Relaxed surfaces of Dy6TiZnO12 (Cm)

Miller indices refer to the conventional cell with roughly a = 11.1 Å, b = 8.8 Å, c = 5.4 Å, beta = 90.2°. A slab's termination, or an adsorbate's site, needn't be the most stable one. Unless it was free, the lattice is the bulk crystal's, which may come from another functional.

A (22-1) slab (24 Dy, 48 O, 4 Ti and 4 Zn atoms), relaxed in r2SCAN with the first 35 atoms held:
80
Lattice="7.0852 0 0 1.5635 12.8758 0 0 0 26.5409" pbc="T T F"
O 1.72 1.672 11.136
O 5.341 11.189 11.362
O 5.679 1.382 11.548
Dy 7.185 3.115 11.546
O 5.224 4.278 11.602
Ti 1.647 9.712 11.736
Dy 3.46 12.412 11.737
Dy 1.96 6.248 11.869
Dy 3.664 2.577 11.997
O 6.82 7.362 12.051
Dy 5.093 9.103 12.254
O 1.978 4.105 12.381
Zn 5.416 5.962 12.489
O 3.851 7.194 12.536
Dy 6.877 12.288 12.497
O 3.093 10.182 12.711
O 3.467 0.499 12.986
O 7.462 9.873 13.038
O 1.889 12.857 13.503
O 6.927 3.023 13.848
O 1.714 6.26 14.053
O 3.771 2.901 14.279
O 5.673 5.97 14.465
Dy 7.178 7.703 14.462
O 5.217 8.865 14.519
Ti 7.163 1.424 14.652
Dy 1.89 4.124 14.654
Dy 1.953 10.836 14.786
Dy 3.658 7.165 14.913
O 6.814 11.95 14.968
Dy 3.523 0.815 15.171
O 1.972 8.693 15.297
Dy 5.307 4 15.414
Zn 5.41 10.55 15.406
O 3.845 11.782 15.452
O 2.068 3.766 7.874
O 1.545 6.848 8.107
O 3.421 9.904 8.193
O 5.272 6.511 8.515
O 7.177 9.696 8.718
Dy 1.643 11.182 8.692
O 6.909 12.476 8.68
Ti 1.7 5.2 8.831
Dy 3.493 7.822 8.86
Dy 1.904 1.842 8.993
Dy 5.272 10.849 9.109
O 6.834 2.717 9.335
Dy 5.124 4.499 9.389
Dy 6.882 7.663 9.449
O 3.507 12.475 9.38
Zn 5.454 1.291 9.497
O 3.89 2.559 9.666
O 3.127 5.582 9.944
O 5.038 8.77 10.14
O 7.455 5.285 10.16
O 1.934 8.297 10.632
O 1.449 11.332 10.965
O 1.499 1.909 15.715
O 5.861 1.525 15.934
O 3.456 5.08 15.984
O 7.349 4.623 16.547
O 6.949 7.696 16.877
O 1.665 10.833 16.961
O 3.731 7.517 17.141
Dy 7.199 12.336 17.252
O 5.745 10.585 17.432
O 3.636 0.511 17.545
Dy 1.918 8.657 17.502
Dy 0.38 2.542 17.685
Ti 7.11 6.066 17.728
O 5.19 3.507 17.781
Dy 3.548 11.746 17.758
Zn 3.729 2.31 18.067
Dy 3.542 5.321 18.083
O 0.334 0.424 18.207
Dy 5.176 8.593 18.198
O 2.247 3.423 18.445
O 1.581 6.474 18.538
O 5.607 6.314 18.751
O 3.434 9.745 18.751

A (010) slab (18 Dy, 36 O, 3 Ti and 3 Zn atoms), relaxed in r2SCAN:
60
Lattice="5.4363 0 0 0.0168 11.0787 0 0 0 30.2083" pbc="T T F"
O 1.656 0.907 8.443
O 4.499 10.063 8.682
Dy 5.062 1.141 9.125
Dy 2.372 10.104 9.105
O 3.817 2.997 9.264
O 0.961 8.166 9.305
Zn 2.356 2.021 10.069
Ti 5.134 9.121 10.227
O 3.368 8.629 10.703
O 0.673 10.615 10.741
O 3.381 0.359 10.798
O 0.594 2.347 10.79
Dy 4.672 4.098 10.932
Dy 1.924 6.939 10.935
O 0.76 5.4 12.032
O 3.459 5.737 11.959
O 0.572 8.233 11.957
O 3.583 2.98 12.319
Dy 4.91 1.128 12.401
Dy 2.266 9.975 12.424
Dy 2.275 4.385 13.378
Dy 4.867 6.827 13.35
O 3.345 8.44 13.628
O 3.46 0.167 13.736
O 0.755 10.896 13.711
O 0.652 2.646 13.767
Dy 1.985 1.105 15.104
O 3.284 3.109 15.104
Ti 5.129 3.411 15.104
O 0.526 5.026 15.104
O 3.269 5.84 15.104
Zn 2.312 7.613 15.104
O 0.408 7.875 15.104
Dy 4.678 9.892 15.104
O 0.652 2.646 16.442
O 3.46 0.167 16.473
O 0.755 10.896 16.498
O 3.345 8.44 16.581
Dy 2.275 4.385 16.831
Dy 4.867 6.827 16.858
Dy 4.91 1.128 17.807
Dy 2.266 9.975 17.784
O 3.583 2.98 17.889
O 0.76 5.4 18.176
O 3.459 5.737 18.249
O 0.572 8.233 18.251
Dy 4.672 4.098 19.277
Dy 1.924 6.939 19.274
O 3.381 0.359 19.41
O 0.594 2.347 19.418
O 3.368 8.629 19.505
O 0.673 10.615 19.467
Ti 5.134 9.121 19.981
Zn 2.356 2.021 20.139
O 3.817 2.997 20.944
O 0.961 8.166 20.904
Dy 5.062 1.141 21.084
Dy 2.372 10.104 21.103
O 4.499 10.063 21.527
O 1.656 0.907 21.766

A (110) slab (12 Dy, 24 O, 2 Ti and 2 Zn atoms), relaxed in r2SCAN with the first 16 atoms held:
40
Lattice="5.4363 0 0 0.0084 7.0852 0 0 0 28.6409" pbc="T T F"
O 0.842 1.73 11.943
O 3.558 2.037 12.141
Dy 2.376 0.192 12.311
O 3.402 5.179 12.855
Ti 5.236 5.425 13.051
O 0.718 3.979 13.621
Dy 4.997 1.98 13.815
O 0.636 6.695 14.063
O 3.416 0.254 14.578
Dy 2.385 5.116 15.021
O 3.538 3.223 15.077
Zn 2.471 1.66 15.698
O 0.575 1.854 15.853
Dy 5.005 6.98 16.43
O 0.85 5.1 16.603
O 3.566 5.361 16.858
O 3.391 5.482 7.901
O 3.49 1.674 8.221
Dy 2.52 3.538 8.206
Zn 2.531 0.035 8.588
O 0.714 0.212 9.106
Dy 4.947 5.511 9.483
O 0.863 3.577 9.573
O 3.606 3.738 10.036
Dy 4.816 1.759 10.07
O 3.603 6.914 10.538
Dy 2.069 3.597 11.533
O 0.736 5.619 11.57
Dy 4.808 3.434 16.924
O 3.561 1.463 17.367
O 0.716 0.061 18.493
Dy 2.085 5.232 18.512
O 0.816 3.345 18.744
Dy 2.285 1.666 19.045
O 3.43 3.566 19.386
O 3.445 6.914 19.796
Ti 5.234 7.014 20.089
Dy 5.166 3.507 20.527
O 0.568 5.483 20.664
O 0.437 1.456 20.85

A (021) slab (18 Dy, 36 O, 3 Ti and 3 Zn atoms), relaxed in r2SCAN with the first 22 atoms held:
60
Lattice="8.9253 0 0 2.0598 8.6949 0 0 0 25.6367" pbc="T T F"
O 5.803 4.172 11.11
O 4.102 6.349 11.098
O 1.475 4.857 11.789
Dy 6.386 6.496 11.801
O 8.541 6.961 11.8
Dy 7.478 0.339 11.972
O 0.84 0.402 12.287
O 8.086 2.62 12.318
Ti 3.182 5.218 12.255
Dy 1.365 2.521 12.539
O 5.495 1.316 12.744
O 3.681 3.542 12.78
Dy 6.212 3.378 13.404
O 7.133 5.381 13.54
O 5.394 7.552 13.479
Dy 9.281 5.941 13.693
Zn 4.187 0.597 13.941
O 2.809 5.91 13.88
O 9.964 8.084 14.031
Dy 3.31 8.145 14.236
O 2.497 1.551 14.538
O 9.721 3.728 14.527
O 8.335 7.778 8.095
O 4.95 7.256 8.269
O 0.943 1.089 8.403
Dy 7.762 0.621 8.518
Dy 1.9 3.056 8.794
O 4.165 3.1 8.823
Ti 6.642 7.584 8.83
O 2.39 5.262 8.962
Dy 4.558 5.202 9.163
O 8.906 3.894 9.414
O 6.917 6.004 9.598
Dy 9.421 6.014 9.835
O 6.699 1.552 10.08
O 10.493 8.051 10.072
Dy 3.755 8.573 10.114
O 6.181 8.525 10.36
Zn 7.501 3.356 10.512
O 2.349 2.01 10.65
Dy 4.612 2.082 10.707
O 5.194 4.422 15.228
Dy 3.029 3.991 15.294
O 6.989 2.288 15.357
Dy 6.192 6.457 15.398
O 8.415 6.525 15.641
Ti 8.765 2.645 15.733
O 4.745 0.07 15.843
Dy 9.068 8.643 15.906
O 0.419 0.963 16.04
O 4.23 7.482 16.291
Dy 2.9 0.91 16.598
O 2.004 5.152 16.799
O 3.873 2.77 17.039
Dy 5.956 3.538 17.008
Zn 2.624 6.927 17.103
O 8.414 3.417 17.298
O 6.611 5.502 17.445
Dy 8.86 5.647 17.498
O 9.871 7.643 17.698
